Relaxed structures from a DFT study of the aqueous cleavage of the Si-Ge bond of Si(GeH3)(OH)2-GeH3 (a cluster model of SiGe) by H3PO4; 3 further explicit waters

They can include metastable forms and fragments. Learned potentials proposed many of the starting structures.

The reactants' complex (2 Ge, 17 H, 9 O, 1 P and 1 Si atoms, singlet), relaxed in B3LYP-D4 in a continuum of water:
30
pbc="F F F"
O 1.55 -0.795 -0.084
Si 0.584 -1.081 1.244
O -0.472 0.202 1.433
Ge 2.072 -1.21 3.112
Ge -0.825 -2.979 0.877
O 0.1 2.269 -1.913
P -0.839 1.011 -1.983
O -1.78 1.017 -0.713
O -1.78 1.39 -3.166
O -0.098 -0.275 -2.126
O 0.756 2.486 2.01
O -3.62 -0.309 -3.798
O 2.15 1.914 -0.315
H 1.037 -0.7 -0.933
H -0.063 1.068 1.732
H 1.28 -1.399 4.421
H 2.905 0.084 3.23
H 3.043 -2.399 2.96
H 0.014 -4.223 0.524
H -1.65 -3.299 2.141
H -1.806 -2.71 -0.284
H 0.917 2.163 -1.326
H -1.342 0.686 0.131
H -4.277 -0.396 -3.089
H 1.309 2.426 2.805
H 1.384 2.438 1.254
H -2.5 0.708 -3.401
H -3.254 -1.203 -3.907
H 3.032 2.183 -0.616
H 2.172 0.933 -0.219

The products' complex (2 Ge, 17 H, 9 O, 1 P and 1 Si atoms, singlet), relaxed in B3LYP-D4 in a continuum of water:
30
pbc="F F F"
O 0.118 2.388 -1.624
Si -0.405 0.88 -1.311
O 0.551 -0.1 -2.24
Ge -2.727 0.513 -1.662
Ge -1.883 -2.582 0.994
O 0.434 2.1 2.238
P 0.87 0.896 1.496
O 0.879 -0.379 2.398
O 2.306 1.103 0.888
O -0.079 0.533 0.291
O 2.884 -0.799 -0.831
O 1.957 -2.404 1.231
O -0.17 4.102 0.411
H -0.016 3.085 -0.919
H 0.185 -0.949 -2.536
H -3.146 1.126 -3.012
H -3.529 1.192 -0.536
H -3.053 -0.991 -1.677
H -0.87 -2.477 -0.158
H -1.195 -3.209 2.221
H -3.058 -3.476 0.558
H -2.409 -1.185 1.356
H 1.278 -1.219 1.962
H 2.629 0.386 0.255
H 2.188 -0.621 -1.502
H 3.731 -0.819 -1.303
H 1.272 -3.003 0.893
H 2.342 -1.976 0.431
H -1.084 4.402 0.529
H -0.001 3.483 1.16

An intermediate (2 Ge, 17 H, 9 O, 1 P and 1 Si atoms, singlet), relaxed in B3LYP-D4 in a continuum of water:
30
pbc="F F F"
O 0.208 -0.271 -1.762
Si -0.349 -1.04 -0.362
O -1.449 -0.188 0.643
Ge -2.157 -2.324 -1.54
Ge 0.784 -2.994 0.481
O -0.011 0.498 2.736
P 1.303 0.611 1.856
O 2.4 -0.235 2.636
O 1.832 2.008 1.79
O 1.003 -0.028 0.503
O -1.681 2.586 0.247
O 0.747 3.369 -0.083
O 1.495 2.069 -2.142
H -0.267 -0.499 -2.574
H -2.367 -0.498 0.621
H -1.59 -3.394 -2.522
H -3.044 -3.155 -0.563
H -3.191 -1.534 -2.404
H 0.026 -4.317 0.214
H 1.009 -2.908 2.014
H 2.187 -3.14 -0.158
H -0.782 0.25 2.154
H 2.183 -1.179 2.743
H 1.079 2.887 -0.936
H -1.63 1.609 0.362
H -2.249 2.724 -0.527
H 1.22 2.892 0.694
H -0.242 3.11 0.016
H 1.081 1.178 -1.995
H 2.453 1.916 -2.141

An intermediate (2 Ge, 17 H, 9 O, 1 P and 1 Si atoms, singlet), relaxed in B3LYP-D4 in a continuum of water:
30
pbc="F F F"
O 0.926 1.94 -1.065
Si -0.316 1.482 -0.066
O -1.669 1.085 -0.884
Ge -0.838 3.123 1.569
Ge -0.157 -1.698 -2.89
O 1.441 -1.982 1.411
P 0.165 -1.234 1.353
O -1.02 -1.975 0.622
O -0.406 -0.927 2.766
O 0.377 0.129 0.601
O -2.803 -0.035 2.923
O 2.431 0.008 -2.11
O 3.491 -1.176 -0.147
H 0.836 2.743 -1.603
H -1.631 0.4 -1.588
H 0.241 3.11 2.665
H -2.212 2.839 2.204
H -0.878 4.512 0.908
H -0.68 -2.566 -4.112
H -1.491 -0.816 -2.758
H -0.613 -2.762 -1.773
H 2.882 -0.495 -1.309
H -0.847 -2.259 -0.314
H -1.363 -0.557 2.816
H -2.85 0.896 2.648
H -3.378 -0.509 2.299
H 1.661 -0.609 -2.459
H 1.951 0.802 -1.729
H 2.757 -1.507 0.436
H 3.99 -1.963 -0.417

A reactant or product on its own (1 Ge, 7 H, 6 O, 1 P and 1 Si atoms, singlet), relaxed in B3LYP-D4 in a continuum of water:
16
pbc="F F F"
O -0.175 3.28 -1.114
P -0.139 1.811 -1.133
O -1.305 1.223 -2.025
O 1.22 1.172 -1.643
O -0.274 1.135 0.275
Si -0.497 -0.438 0.827
O -1.276 -1.081 -0.477
O -1.423 -0.365 2.168
Ge 1.572 -1.455 1.382
H -1.48 0.27 -1.849
H 1.524 1.478 -2.516
H -1.486 -2.026 -0.531
H -2.316 0.014 2.138
H 1.328 -2.892 1.874
H 2.261 -0.642 2.492
H 2.467 -1.485 0.132
